Relaxed structures from a DFT study of the ligand transfer F* + AlCl(CH3)2 → CH3* + AlFCl(CH3), which hands CH3 to a top Al atom (originally bonded to 5 F) on α-AlF3(01-12) at its fivefold site

They can include metastable forms and reference structures, such as a clean host or a free molecule. Learned potentials proposed many of the starting structures, and made any amorphous part.

A slab (Al49C2ClF144H6), relaxed in r2SCAN+rVV10 with the first 56 atoms held:
202
Lattice="13.872 0 0 0.5614 13.8607 0 0 0 27.5" pbc="T T F"
F 6.68 0.451 6
F 13.616 0.451 6.001
F 3.353 3.916 6
F 10.285 3.914 6.001
F 6.958 7.379 6.001
F 13.898 7.383 6
F 3.633 10.847 6
F 10.57 10.849 6
F 1.965 0.369 7.363
F 8.901 0.369 7.363
F 3.991 1.794 7.396
F 10.927 1.794 7.397
F 5.574 3.834 7.363
F 12.509 3.834 7.362
F 0.663 5.26 7.395
F 7.6 5.259 7.396
F 2.246 7.3 7.363
F 9.181 7.299 7.362
F 4.272 8.725 7.396
F 11.207 8.725 7.395
F 5.854 10.765 7.363
F 12.791 10.765 7.363
F 0.944 12.19 7.396
F 7.88 12.19 7.396
Al 0.153 0.141 7.579
Al 7.089 0.141 7.579
Al 3.762 3.606 7.579
Al 10.697 3.606 7.58
Al 0.434 7.072 7.579
Al 7.37 7.071 7.579
Al 4.042 10.536 7.579
Al 10.978 10.537 7.579
Al 3.605 0.18 7.966
Al 10.541 0.18 7.967
Al 0.277 3.646 7.966
Al 7.214 3.645 7.967
Al 3.886 7.111 7.966
Al 10.822 7.111 7.965
Al 0.559 10.576 7.966
Al 7.494 10.576 7.966
F 6.93 1.913 8.076
F 13.866 1.913 8.076
F 2.002 3.298 8.083
F 8.938 3.297 8.086
F 3.603 5.378 8.076
F 10.539 5.378 8.075
F 5.611 6.763 8.085
F 12.546 6.763 8.082
F 7.211 8.843 8.075
F 14.147 8.843 8.077
F 2.283 10.227 8.084
F 9.219 10.228 8.083
F 3.883 12.308 8.076
F 10.819 12.308 8.077
F 5.891 13.693 8.084
F 12.827 13.693 8.084
F 4.142 3.334 9.422
F 11.077 3.338 9.423
F 7.75 6.803 9.418
F 4.422 10.27 9.422
F 11.355 10.273 9.423
F 1.094 13.731 9.418
F 8.029 13.737 9.424
F 0.789 6.823 9.466
F 3.292 0.606 9.615
F 10.226 0.608 9.615
F 6.903 4.068 9.617
F 13.829 4.072 9.609
F 3.578 7.532 9.615
F 10.531 7.54 9.615
F 7.179 11.003 9.613
F 14.118 10.982 9.619
F 5.458 0.6 10.877
F 12.392 0.602 10.877
F 0.669 2.01 10.861
F 7.606 2.018 10.883
F 2.131 4.051 10.875
F 9.071 4.066 10.887
F 4.29 5.472 10.874
F 11.217 5.48 10.878
F 5.741 7.528 10.868
F 7.883 8.95 10.875
F 2.409 10.991 10.868
F 9.341 11 10.873
F 4.555 12.412 10.879
F 11.49 12.417 10.877
F 12.685 7.53 10.955
F 0.945 8.936 10.952
Al 0.272 0.273 11.131
Al 7.209 0.278 11.14
Al 3.887 3.741 11.137
Al 10.822 3.744 11.138
Al 7.489 7.21 11.133
Al 4.158 10.669 11.14
Al 11.094 10.676 11.14
Al 0.563 7.196 11.236
Al 3.745 0.278 11.348
Al 10.678 0.282 11.349
Al 0.415 3.736 11.325
Al 7.629 10.677 11.349
Al 7.355 3.747 11.352
Al 4.031 7.205 11.35
Al 10.961 7.215 11.351
Al 0.695 10.672 11.356
F 3.497 2.042 11.616
F 10.429 2.045 11.615
F 5.602 3.418 11.618
F 12.538 3.407 11.61
F 7.103 5.509 11.614
F 14.041 5.475 11.634
F 2.295 6.854 11.611
F 9.204 6.885 11.591
F 3.778 8.969 11.613
F 10.7 8.98 11.612
F 5.877 10.355 11.611
F 12.808 10.363 11.616
F 7.381 12.442 11.614
F 14.315 12.444 11.603
F 2.551 13.819 11.611
F 9.486 13.82 11.614
F 6.904 0.746 12.877
F 13.84 0.75 12.87
F 3.566 4.206 12.877
F 10.544 4.206 12.883
F 7.185 7.676 12.865
F 3.854 11.147 12.873
F 10.774 11.154 12.871
F 0.332 7.563 12.997
F 4.139 0.011 13.068
F 11.065 0.008 13.07
F 0.792 3.417 13.054
F 7.756 3.474 13.069
F 4.438 6.916 13.06
F 11.307 6.933 13.063
F 1.104 10.446 13.062
F 8.014 10.406 13.07
F 9.055 0.638 14.441
F 2.124 0.65 14.403
F 11.206 2.146 14.386
F 4.282 2.151 14.408
F 5.741 4.112 14.396
F 0.92 5.52 14.44
F 7.902 5.609 14.41
F 2.439 7.548 14.416
F 9.327 7.589 14.39
F 4.556 9.077 14.361
F 11.482 9.094 14.403
F 6.003 11.036 14.435
F 12.934 11.082 14.382
F 1.245 12.542 14.399
F 8.151 12.544 14.406
Al 0.385 0.398 14.509
Al 7.31 0.418 14.526
Al 4.005 3.888 14.518
Al 10.907 3.879 14.539
Al 7.595 7.349 14.514
Al 4.258 10.806 14.522
Al 11.201 10.827 14.517
F 12.673 4.075 14.561
Al 0.589 3.811 14.834
Al 0.696 7.303 14.773
Al 3.888 0.398 14.905
Al 10.825 0.4 14.908
Al 7.496 3.869 14.907
Al 4.175 7.336 14.9
Al 11.084 7.343 14.885
Al 0.827 10.796 14.893
Al 7.77 10.793 14.914
F 12.831 6.986 15.037
F 0.475 9.049 15.044
F 5.683 0.094 15.102
F 12.63 0.094 15.083
F 0.263 2.049 15.14
F 7.177 2.067 15.124
F 2.367 3.533 15.096
F 9.289 3.533 15.107
F 10.755 5.525 15.117
F 5.977 6.998 15.064
F 7.458 8.993 15.131
F 2.637 10.481 15.104
F 9.572 10.498 15.09
F 4.13 12.463 15.123
F 11.066 12.471 15.143
F 3.864 5.517 15.151
F 3.586 0.838 16.481
F 10.578 0.856 16.489
F 0.365 4.119 16.548
F 7.196 4.285 16.487
F 4.012 7.801 16.485
F 10.767 7.757 16.468
F 0.528 11.245 16.467
F 7.495 11.223 16.496
Cl 1.107 7.031 17.028
H 11.675 5.927 17.664
Al 0.241 5.158 18.05
H 11.745 4.309 18.385
C 12.212 5.301 18.379
H 2.556 4.315 18.723
C 1.635 4.57 19.254
H 12.016 5.732 19.365
H 1.334 3.688 19.827
H 1.895 5.346 19.977

A slab (Al49C2ClF144H6), relaxed in r2SCAN+rVV10 with the first 56 atoms held:
202
Lattice="13.872 0 0 0.5614 13.8607 0 0 0 27.5" pbc="T T F"
F 6.68 0.451 6
F 13.616 0.451 6.001
F 3.353 3.916 6
F 10.285 3.914 6.001
F 6.958 7.379 6.001
F 13.898 7.383 6
F 3.633 10.847 6
F 10.57 10.849 6
F 1.965 0.369 7.363
F 8.901 0.369 7.363
F 3.991 1.794 7.396
F 10.927 1.794 7.397
F 5.574 3.834 7.363
F 12.509 3.834 7.362
F 0.663 5.26 7.395
F 7.6 5.259 7.396
F 2.246 7.3 7.363
F 9.181 7.299 7.362
F 4.272 8.725 7.396
F 11.207 8.725 7.395
F 5.854 10.765 7.363
F 12.791 10.765 7.363
F 0.944 12.19 7.396
F 7.88 12.19 7.396
Al 0.153 0.141 7.579
Al 7.089 0.141 7.579
Al 3.762 3.606 7.579
Al 10.697 3.606 7.58
Al 0.434 7.072 7.579
Al 7.37 7.071 7.579
Al 4.042 10.536 7.579
Al 10.978 10.537 7.579
Al 3.605 0.18 7.966
Al 10.541 0.18 7.967
Al 0.277 3.646 7.966
Al 7.214 3.645 7.967
Al 3.886 7.111 7.966
Al 10.822 7.111 7.965
Al 0.559 10.576 7.966
Al 7.494 10.576 7.966
F 6.93 1.913 8.076
F 13.866 1.913 8.076
F 2.002 3.298 8.083
F 8.938 3.297 8.086
F 3.603 5.378 8.076
F 10.539 5.378 8.075
F 5.611 6.763 8.085
F 12.546 6.763 8.082
F 7.211 8.843 8.075
F 14.147 8.843 8.077
F 2.283 10.227 8.084
F 9.219 10.228 8.083
F 3.883 12.308 8.076
F 10.819 12.308 8.077
F 5.891 13.693 8.084
F 12.827 13.693 8.084
F 4.136 3.341 9.424
F 11.079 3.335 9.422
F 0.818 6.802 9.416
F 4.418 10.273 9.425
F 11.36 10.266 9.421
F 1.09 13.736 9.425
F 8.03 13.734 9.418
F 7.73 6.828 9.467
F 3.287 0.604 9.614
F 10.23 0.601 9.617
F 6.903 4.063 9.617
F 13.837 4.069 9.615
F 3.596 7.537 9.619
F 10.504 7.545 9.605
F 7.181 10.979 9.618
F 14.113 11.002 9.614
F 12.679 7.531 10.849
F 5.452 0.603 10.873
F 12.391 0.595 10.881
F 0.666 2.017 10.886
F 7.606 2.01 10.875
F 2.127 4.066 10.883
F 9.07 4.055 10.879
F 4.276 5.483 10.884
F 11.229 5.476 10.869
F 0.947 8.949 10.88
F 2.405 10.998 10.873
F 9.348 10.989 10.868
F 4.551 12.415 10.883
F 11.491 12.406 10.888
F 5.75 7.535 10.962
F 7.887 8.939 10.953
Al 0.271 0.277 11.142
Al 7.205 0.276 11.133
Al 3.883 3.744 11.142
Al 10.818 3.737 11.137
Al 0.556 7.208 11.129
Al 4.158 10.675 11.143
Al 11.095 10.668 11.135
Al 7.501 7.197 11.236
Al 10.967 7.208 11.316
Al 0.695 10.678 11.348
Al 3.741 0.283 11.35
Al 10.677 0.276 11.352
Al 0.416 3.747 11.351
Al 7.353 3.737 11.354
Al 4.028 7.214 11.359
Al 7.629 10.675 11.354
F 3.487 2.045 11.612
F 10.433 2.039 11.617
F 5.596 3.411 11.61
F 12.535 3.418 11.611
F 7.105 5.485 11.628
F 14.033 5.511 11.611
F 2.265 6.888 11.6
F 9.243 6.858 11.614
F 3.762 8.98 11.613
F 10.72 8.966 11.613
F 12.814 10.35 11.61
F 5.872 10.361 11.619
F 7.376 12.443 11.592
F 14.315 12.44 11.618
F 2.547 13.818 11.613
F 9.486 13.813 11.609
F 6.897 0.731 12.868
F 13.834 0.743 12.881
F 3.572 4.203 12.878
F 10.521 4.206 12.874
F 14.104 7.672 12.868
F 3.833 11.145 12.876
F 10.787 11.11 12.881
F 11.406 6.958 13.036
F 7.292 7.575 12.994
F 4.124 0.012 13.07
F 7.741 3.444 13.069
F 0.793 3.477 13.076
F 4.37 6.937 13.073
F 1.081 10.406 13.07
F 8.04 10.468 13.061
F 11.629 13.852 13.07
F 2.11 0.641 14.423
F 9.057 0.638 14.408
F 4.262 2.147 14.411
F 11.217 2.132 14.383
F 5.722 4.105 14.427
F 12.656 4.101 14.445
F 0.934 5.612 14.406
F 7.906 5.56 14.427
F 2.392 7.581 14.406
F 9.407 7.602 14.444
F 4.534 9.094 14.419
F 12.932 11.03 14.395
F 5.987 11.087 14.4
F 1.209 12.542 14.429
F 8.167 12.549 14.427
Al 0.37 0.421 14.53
Al 7.308 0.415 14.518
Al 3.982 3.886 14.529
Al 10.916 3.86 14.524
Al 0.667 7.347 14.509
F 11.496 9.071 14.537
Al 4.253 10.824 14.524
Al 11.19 10.828 14.533
Al 7.639 7.305 14.773
Al 11.127 7.303 14.812
Al 3.88 0.403 14.914
Al 10.815 0.404 14.907
Al 0.557 3.863 14.918
Al 7.49 3.855 14.913
Al 4.16 7.333 14.908
Al 0.826 10.794 14.908
Al 7.749 10.806 14.895
F 5.909 6.996 15.042
F 7.408 9.057 15.009
F 5.676 0.085 15.088
F 12.615 0.094 15.1
F 7.177 2.049 15.114
F 0.24 2.067 15.142
F 2.348 3.549 15.097
F 9.302 3.528 15.096
F 3.822 5.525 15.132
F 10.783 5.542 15.067
F 12.9 7.014 15.093
F 0.51 8.987 15.12
F 2.619 10.497 15.103
F 9.572 10.489 15.108
F 4.109 12.469 15.136
F 11.072 12.465 15.143
F 3.592 0.828 16.495
F 10.531 0.84 16.485
F 7.196 4.168 16.517
F 0.264 4.309 16.496
F 10.914 7.605 16.536
F 3.84 7.749 16.487
F 0.494 11.183 16.491
F 7.481 11.208 16.487
Cl 7.964 7.116 17.058
H 9.827 4.381 17.429
H 11.547 4.809 17.652
C 10.527 4.985 18.014
Al 10.052 6.871 17.985
H 10.492 4.582 19.03
H 9.851 9.171 19.064
C 10.208 8.189 19.388
H 11.245 8.31 19.714
H 9.628 7.917 20.273

A slab (Al49C2ClF144H6), relaxed in r2SCAN+rVV10 with the first 56 atoms held:
202
Lattice="13.872 0 0 0.5614 13.8607 0 0 0 27.5" pbc="T T F"
F 6.68 0.451 6
F 13.616 0.451 6.001
F 3.353 3.916 6
F 10.285 3.914 6.001
F 6.958 7.379 6.001
F 13.898 7.383 6
F 3.633 10.847 6
F 10.57 10.849 6
F 1.965 0.369 7.363
F 8.901 0.369 7.363
F 3.991 1.794 7.396
F 10.927 1.794 7.397
F 5.574 3.834 7.363
F 12.509 3.834 7.362
F 0.663 5.26 7.395
F 7.6 5.259 7.396
F 2.246 7.3 7.363
F 9.181 7.299 7.362
F 4.272 8.725 7.396
F 11.207 8.725 7.395
F 5.854 10.765 7.363
F 12.791 10.765 7.363
F 0.944 12.19 7.396
F 7.88 12.19 7.396
Al 0.153 0.141 7.579
Al 7.089 0.141 7.579
Al 3.762 3.606 7.579
Al 10.697 3.606 7.58
Al 0.434 7.072 7.579
Al 7.37 7.071 7.579
Al 4.042 10.536 7.579
Al 10.978 10.537 7.579
Al 3.605 0.18 7.966
Al 10.541 0.18 7.967
Al 0.277 3.646 7.966
Al 7.214 3.645 7.967
Al 3.886 7.111 7.966
Al 10.822 7.111 7.965
Al 0.559 10.576 7.966
Al 7.494 10.576 7.966
F 6.93 1.913 8.076
F 13.866 1.913 8.076
F 2.002 3.298 8.083
F 8.938 3.297 8.086
F 3.603 5.378 8.076
F 10.539 5.378 8.075
F 5.611 6.763 8.085
F 12.546 6.763 8.082
F 7.211 8.843 8.075
F 14.147 8.843 8.077
F 2.283 10.227 8.084
F 9.219 10.228 8.083
F 3.883 12.308 8.076
F 10.819 12.308 8.077
F 5.891 13.693 8.084
F 12.827 13.693 8.084
F 4.143 3.337 9.422
F 11.071 3.34 9.424
F 0.811 6.801 9.417
F 7.748 6.805 9.424
F 4.425 10.269 9.425
F 11.355 10.271 9.424
F 8.018 13.737 9.421
F 1.062 13.753 9.463
F 3.325 0.599 9.621
F 10.261 0.616 9.613
F 6.897 4.072 9.614
F 13.825 4.057 9.612
F 3.573 7.533 9.616
F 10.507 7.53 9.616
F 7.185 11.002 9.615
F 14.122 10.994 9.617
F 5.474 0.612 10.924
F 0.662 2.006 10.919
F 7.604 2.018 10.884
F 2.126 4.059 10.855
F 9.059 4.069 10.875
F 4.273 5.477 10.884
F 11.202 5.478 10.897
F 5.736 7.527 10.879
F 12.667 7.527 10.874
F 0.95 8.937 10.87
F 7.888 8.947 10.876
F 2.42 10.987 10.878
F 9.35 10.995 10.882
F 4.592 12.404 10.892
F 11.504 12.413 10.894
F 12.397 0.593 11.012
Al 7.213 0.275 11.141
Al 3.873 3.736 11.138
Al 10.81 3.74 11.14
Al 0.55 7.203 11.132
Al 7.487 7.21 11.139
Al 4.168 10.67 11.145
Al 11.104 10.669 11.141
Al 0.297 0.262 11.228
Al 10.668 0.281 11.341
Al 0.411 3.74 11.339
Al 7.345 3.749 11.346
Al 7.634 10.675 11.347
Al 3.758 0.272 11.368
Al 4.021 7.206 11.352
Al 10.957 7.209 11.353
Al 0.706 10.664 11.353
F 3.492 2.038 11.618
F 10.407 2.043 11.61
F 5.594 3.421 11.61
F 12.523 3.42 11.609
F 7.098 5.513 11.615
F 14.028 5.508 11.589
F 2.268 6.881 11.61
F 9.202 6.888 11.614
F 3.778 8.97 11.617
F 10.708 8.972 11.62
F 5.886 10.339 11.615
F 12.817 10.337 11.608
F 7.379 12.438 11.62
F 14.323 12.411 11.631
F 2.59 13.773 11.595
F 9.483 13.792 11.552
F 7.026 0.741 12.907
F 3.562 4.198 12.874
F 10.482 4.166 12.889
F 7.183 7.681 12.878
F 14.109 7.662 12.865
F 3.864 11.132 12.886
F 10.794 11.139 12.88
F 0.125 0.661 12.969
F 0.82 3.519 13.04
F 4.162 0.012 13.088
F 10.849 0.037 13.099
F 7.738 3.485 13.066
F 4.415 6.931 13.071
F 11.338 6.921 13.074
F 1.105 10.362 13.063
F 8.025 10.391 13.065
F 4.294 2.147 14.446
F 5.711 4.126 14.393
F 12.622 4.118 14.362
F 0.94 5.606 14.387
F 7.869 5.618 14.414
F 2.401 7.556 14.412
F 9.334 7.566 14.429
F 4.557 9.067 14.409
F 11.501 9.051 14.397
F 6.017 11.025 14.435
F 12.948 11.022 14.374
F 1.282 12.474 14.426
F 8.202 12.538 14.355
F 2.177 0.659 14.475
Al 3.967 3.875 14.525
Al 10.897 3.888 14.541
Al 0.654 7.334 14.511
Al 7.589 7.357 14.528
Al 4.265 10.805 14.537
Al 11.219 10.779 14.517
Al 7.321 0.401 14.576
F 11.143 2.123 14.596
Al 0.444 0.368 14.753
F 13.132 13.843 14.823
Al 10.857 0.328 14.904
Al 3.899 0.394 14.946
F 9.065 0.607 14.876
Al 0.533 3.862 14.863
Al 7.457 3.879 14.897
Al 4.16 7.323 14.909
Al 11.103 7.319 14.915
Al 0.848 10.776 14.904
Al 7.789 10.796 14.894
F 0.146 2.121 14.978
F 5.709 0.049 15.108
F 7.15 2.075 15.099
F 2.338 3.546 15.088
F 9.26 3.57 15.107
F 3.846 5.522 15.133
F 5.964 7.025 15.099
F 12.898 6.998 15.09
F 0.523 8.97 15.106
F 7.468 9.001 15.144
F 2.649 10.454 15.126
F 9.587 10.459 15.078
F 4.148 12.447 15.15
F 10.77 5.526 15.154
F 11.074 12.415 15.181
F 0.225 4.294 16.443
F 3.717 0.804 16.545
F 7.17 4.275 16.487
F 3.878 7.741 16.493
F 10.82 7.759 16.493
F 0.457 11.092 16.49
F 7.545 11.275 16.468
F 11.031 0.594 16.639
Cl 0.516 0.201 17.038
H 12.538 3.114 17.775
Al 12.287 0.574 18.025
H 12.656 11.922 18.347
C 12.263 2.426 18.579
H 11.275 2.715 18.952
C 12.479 12.797 18.979
H 11.451 12.751 19.348
H 12.976 2.618 19.385
H 13.137 12.69 19.846

A slab (Al48CF143H3), relaxed in r2SCAN+rVV10 with the first 56 atoms held:
195
Lattice="13.872 0 0 0.5614 13.8607 0 0 0 27.5" pbc="T T F"
F 6.68 0.451 6
F 13.616 0.451 6.001
F 3.353 3.916 6
F 10.285 3.914 6.001
F 6.958 7.379 6.001
F 13.898 7.383 6
F 3.633 10.847 6
F 10.57 10.849 6
F 1.965 0.369 7.363
F 8.901 0.369 7.363
F 3.991 1.794 7.396
F 10.927 1.794 7.397
F 5.574 3.834 7.363
F 12.509 3.834 7.362
F 0.663 5.26 7.395
F 7.6 5.259 7.396
F 2.246 7.3 7.363
F 9.181 7.299 7.362
F 4.272 8.725 7.396
F 11.207 8.725 7.395
F 5.854 10.765 7.363
F 12.791 10.765 7.363
F 0.944 12.19 7.396
F 7.88 12.19 7.396
Al 0.153 0.141 7.579
Al 7.089 0.141 7.579
Al 3.762 3.606 7.579
Al 10.697 3.606 7.58
Al 0.434 7.072 7.579
Al 7.37 7.071 7.579
Al 4.042 10.536 7.579
Al 10.978 10.537 7.579
Al 3.605 0.18 7.966
Al 10.541 0.18 7.967
Al 0.277 3.646 7.966
Al 7.214 3.645 7.967
Al 3.886 7.111 7.966
Al 10.822 7.111 7.965
Al 0.559 10.576 7.966
Al 7.494 10.576 7.966
F 6.93 1.913 8.076
F 13.866 1.913 8.076
F 2.002 3.298 8.083
F 8.938 3.297 8.086
F 3.603 5.378 8.076
F 10.539 5.378 8.075
F 5.611 6.763 8.085
F 12.546 6.763 8.082
F 7.211 8.843 8.075
F 14.147 8.843 8.077
F 2.283 10.227 8.084
F 9.219 10.228 8.083
F 3.883 12.308 8.076
F 10.819 12.308 8.077
F 5.891 13.693 8.084
F 12.827 13.693 8.084
F 4.14 3.338 9.417
F 0.813 6.808 9.423
F 7.744 6.813 9.424
F 4.421 10.276 9.426
F 11.355 10.252 9.414
F 1.103 13.727 9.422
F 8.024 13.734 9.429
F 11.043 3.361 9.487
F 3.305 0.6 9.621
F 10.192 0.635 9.586
F 6.932 4.072 9.619
F 13.85 4.062 9.616
F 3.571 7.542 9.614
F 10.512 7.514 9.621
F 7.181 11.007 9.615
F 14.115 11.003 9.615
F 12.398 0.578 10.842
F 11.486 12.395 10.798
F 5.47 0.605 10.928
F 0.687 1.998 10.885
F 7.611 2.011 10.885
F 2.135 4.064 10.865
F 4.274 5.49 10.877
F 5.732 7.542 10.875
F 12.672 7.528 10.871
F 0.944 8.952 10.885
F 7.879 8.957 10.879
F 2.408 11.002 10.88
F 9.345 10.998 10.88
F 4.558 12.418 10.888
F 9.077 4.053 10.989
F 11.21 5.47 10.963
Al 0.28 0.275 11.137
Al 7.222 0.28 11.148
Al 3.88 3.747 11.134
Al 0.547 7.203 11.141
Al 7.484 7.213 11.143
Al 4.16 10.677 11.142
Al 11.095 10.662 11.125
Al 10.68 0.263 11.249
Al 10.832 3.731 11.288
Al 0.696 10.676 11.349
Al 7.63 10.679 11.349
Al 3.745 0.286 11.359
Al 0.426 3.738 11.356
Al 7.351 3.751 11.359
Al 4.021 7.216 11.351
Al 10.958 7.2 11.363
F 3.489 2.044 11.615
F 10.446 1.979 11.64
F 5.59 3.417 11.579
F 12.572 3.372 11.606
F 7.086 5.52 11.61
F 14.045 5.503 11.615
F 2.269 6.895 11.61
F 9.196 6.903 11.617
F 3.771 8.983 11.615
F 10.706 8.98 11.605
F 5.878 10.362 11.619
F 12.81 10.364 11.614
F 7.386 12.444 11.624
F 14.316 12.442 11.615
F 2.551 13.814 11.631
F 9.507 13.787 11.594
F 7.024 0.74 12.915
F 13.788 0.72 12.895
F 3.589 4.212 12.87
F 7.166 7.699 12.875
F 14.117 7.686 12.871
F 3.85 11.147 12.881
F 10.796 11.165 12.874
F 10.63 4.082 13.026
F 11.635 13.685 12.954
F 4.143 0.005 13.076
F 0.864 3.439 13.054
F 7.642 3.464 13.07
F 4.407 6.956 13.072
F 11.362 6.985 13.068
F 1.086 10.433 13.076
F 8.027 10.412 13.073
F 11.151 1.958 14.301
F 0.969 5.62 14.35
F 2.119 0.637 14.397
F 4.279 2.14 14.398
F 12.734 4.081 14.354
F 7.846 5.637 14.402
F 2.394 7.593 14.431
F 9.32 7.618 14.404
F 4.536 9.095 14.422
F 11.505 9.081 14.38
F 6.008 11.051 14.427
F 12.938 11.065 14.399
F 8.194 12.554 14.379
Al 0.383 0.444 14.539
Al 3.977 3.886 14.524
F 5.71 4.11 14.457
Al 0.651 7.34 14.518
Al 7.589 7.367 14.522
Al 4.259 10.825 14.53
Al 11.212 10.786 14.512
F 1.178 12.568 14.464
Al 10.884 0.299 14.619
Al 7.313 0.413 14.586
F 9.124 0.576 14.817
Al 3.884 0.41 14.905
Al 11.004 3.806 14.927
Al 0.552 3.889 14.893
Al 7.49 3.885 14.906
Al 4.155 7.335 14.92
Al 11.092 7.315 14.906
Al 0.828 10.788 14.92
Al 7.774 10.805 14.902
F 9.205 3.512 14.966
F 5.684 0.059 15.104
F 2.362 3.536 15.076
F 3.837 5.539 15.122
F 10.743 5.594 15.081
F 12.91 7.018 15.104
F 5.957 7.057 15.1
F 0.515 9.002 15.112
F 7.46 9.023 15.142
F 2.625 10.517 15.109
F 9.593 10.526 15.101
F 4.128 12.47 15.134
F 12.571 0.111 15.167
F 7.161 2.046 15.154
F 0.254 2.056 15.167
F 11.124 12.486 15.178
F 3.592 0.83 16.485
F 7.208 4.292 16.496
F 0.387 4.356 16.478
F 3.875 7.757 16.503
F 10.82 7.844 16.463
F 0.486 11.197 16.496
F 7.521 11.286 16.474
C 11.339 3.281 16.784
H 11.928 2.363 16.912
H 10.4 3.138 17.33
H 11.901 4.042 17.33

A slab (Al49C2ClF144H6), relaxed in r2SCAN+rVV10 with the first 56 atoms held:
202
Lattice="13.872 0 0 0.5614 13.8607 0 0 0 27.5" pbc="T T F"
F 6.68 0.451 6
F 13.616 0.451 6.001
F 3.353 3.916 6
F 10.285 3.914 6.001
F 6.958 7.379 6.001
F 13.898 7.383 6
F 3.633 10.847 6
F 10.57 10.849 6
F 1.965 0.369 7.363
F 8.901 0.369 7.363
F 3.991 1.794 7.396
F 10.927 1.794 7.397
F 5.574 3.834 7.363
F 12.509 3.834 7.362
F 0.663 5.26 7.395
F 7.6 5.259 7.396
F 2.246 7.3 7.363
F 9.181 7.299 7.362
F 4.272 8.725 7.396
F 11.207 8.725 7.395
F 5.854 10.765 7.363
F 12.791 10.765 7.363
F 0.944 12.19 7.396
F 7.88 12.19 7.396
Al 0.153 0.141 7.579
Al 7.089 0.141 7.579
Al 3.762 3.606 7.579
Al 10.697 3.606 7.58
Al 0.434 7.072 7.579
Al 7.37 7.071 7.579
Al 4.042 10.536 7.579
Al 10.978 10.537 7.579
Al 3.605 0.18 7.966
Al 10.541 0.18 7.967
Al 0.277 3.646 7.966
Al 7.214 3.645 7.967
Al 3.886 7.111 7.966
Al 10.822 7.111 7.965
Al 0.559 10.576 7.966
Al 7.494 10.576 7.966
F 6.93 1.913 8.076
F 13.866 1.913 8.076
F 2.002 3.298 8.083
F 8.938 3.297 8.086
F 3.603 5.378 8.076
F 10.539 5.378 8.075
F 5.611 6.763 8.085
F 12.546 6.763 8.082
F 7.211 8.843 8.075
F 14.147 8.843 8.077
F 2.283 10.227 8.084
F 9.219 10.228 8.083
F 3.883 12.308 8.076
F 10.819 12.308 8.077
F 5.891 13.693 8.084
F 12.827 13.693 8.084
F 4.14 3.338 9.423
F 11.079 3.334 9.422
F 0.814 6.803 9.418
F 4.419 10.273 9.424
F 11.358 10.269 9.422
F 1.094 13.737 9.424
F 8.03 13.73 9.418
F 7.725 6.824 9.467
F 3.29 0.608 9.614
F 10.227 0.606 9.615
F 6.892 4.072 9.61
F 13.84 4.067 9.616
F 3.594 7.54 9.616
F 10.514 7.531 9.614
F 7.181 10.981 9.619
F 14.115 11.003 9.614
F 5.456 0.602 10.876
F 12.394 0.6 10.876
F 0.67 2.018 10.884
F 7.605 2.01 10.862
F 2.135 4.067 10.888
F 9.067 4.05 10.877
F 4.281 5.48 10.879
F 11.225 5.471 10.874
F 12.676 7.527 10.867
F 0.947 8.95 10.876
F 2.405 11 10.875
F 9.345 10.99 10.868
F 4.553 12.417 10.877
F 11.491 12.412 10.879
F 5.749 7.53 10.955
F 7.881 8.936 10.953
Al 0.273 0.278 11.14
Al 7.208 0.273 11.131
Al 3.886 3.743 11.139
Al 10.822 3.74 11.137
Al 0.553 7.209 11.133
Al 4.158 10.677 11.14
Al 11.094 10.668 11.139
Al 7.499 7.197 11.237
Al 3.742 0.282 11.348
Al 10.681 0.278 11.348
Al 7.35 3.736 11.326
Al 10.966 7.204 11.35
Al 0.419 3.747 11.352
Al 4.025 7.215 11.351
Al 0.694 10.677 11.35
Al 7.631 10.672 11.356
F 3.492 2.045 11.614
F 10.433 2.042 11.617
F 5.602 3.407 11.61
F 12.538 3.417 11.617
F 7.105 5.475 11.634
F 14.038 5.508 11.613
F 2.268 6.885 11.591
F 9.23 6.854 11.611
F 3.764 8.981 11.612
F 10.714 8.969 11.612
F 5.872 10.363 11.617
F 12.813 10.354 11.61
F 7.379 12.443 11.602
F 14.317 12.442 11.614
F 2.55 13.82 11.614
F 9.487 13.819 11.611
F 13.839 0.744 12.878
F 6.902 0.75 12.869
F 3.61 4.205 12.885
F 10.501 4.205 12.877
F 14.12 7.674 12.865
F 10.79 11.147 12.871
F 3.841 11.156 12.872
F 7.268 7.563 12.998
F 4.128 0.008 13.069
F 11.078 0.014 13.068
F 7.723 3.418 13.056
F 0.822 3.476 13.069
F 4.372 6.933 13.062
F 11.373 6.914 13.06
F 1.079 10.405 13.07
F 8.037 10.446 13.063
F 2.117 0.637 14.444
F 9.061 0.652 14.393
F 4.266 2.146 14.386
F 11.221 2.151 14.421
F 12.677 4.115 14.385
F 7.852 5.519 14.443
F 0.966 5.609 14.415
F 9.373 7.544 14.418
F 2.389 7.591 14.385
F 4.545 9.095 14.397
F 11.493 9.075 14.355
F 12.94 11.034 14.435
F 5.999 11.08 14.396
F 1.213 12.542 14.407
F 8.183 12.543 14.398
Al 0.372 0.417 14.527
Al 7.323 0.398 14.507
Al 3.969 3.879 14.543
Al 10.942 3.889 14.518
Al 0.657 7.349 14.513
Al 4.265 10.827 14.518
Al 11.196 10.803 14.519
F 5.735 4.073 14.575
Al 7.526 3.81 14.837
Al 7.631 7.303 14.776
Al 3.889 0.401 14.908
Al 10.821 0.395 14.906
Al 0.557 3.869 14.906
Al 4.146 7.346 14.881
Al 11.111 7.336 14.899
Al 0.835 10.792 14.916
Al 7.766 10.796 14.897
F 5.894 6.987 15.037
F 7.413 9.048 15.049
F 5.694 0.093 15.081
F 12.618 0.093 15.107
F 7.2 2.048 15.142
F 0.238 2.067 15.121
F 2.351 3.536 15.113
F 9.304 3.533 15.091
F 3.816 5.529 15.114
F 12.912 6.998 15.064
F 0.521 8.992 15.131
F 2.636 10.498 15.091
F 9.576 10.479 15.101
F 4.129 12.472 15.141
F 11.066 12.461 15.117
F 10.802 5.516 15.154
F 10.502 0.818 16.483
F 3.644 0.856 16.49
F 0.243 4.28 16.485
F 3.828 7.764 16.463
F 10.946 7.811 16.482
F 0.561 11.219 16.498
F 7.482 11.25 16.472
F 7.318 4.114 16.553
Cl 8.036 7.026 17.035
H 4.716 5.901 17.602
Al 7.153 5.156 18.048
H 4.79 4.282 18.32
C 5.243 5.281 18.328
H 9.506 4.556 18.87
C 8.501 4.561 19.299
H 5.014 5.707 19.309
H 8.291 3.547 19.651
H 8.538 5.2 20.185
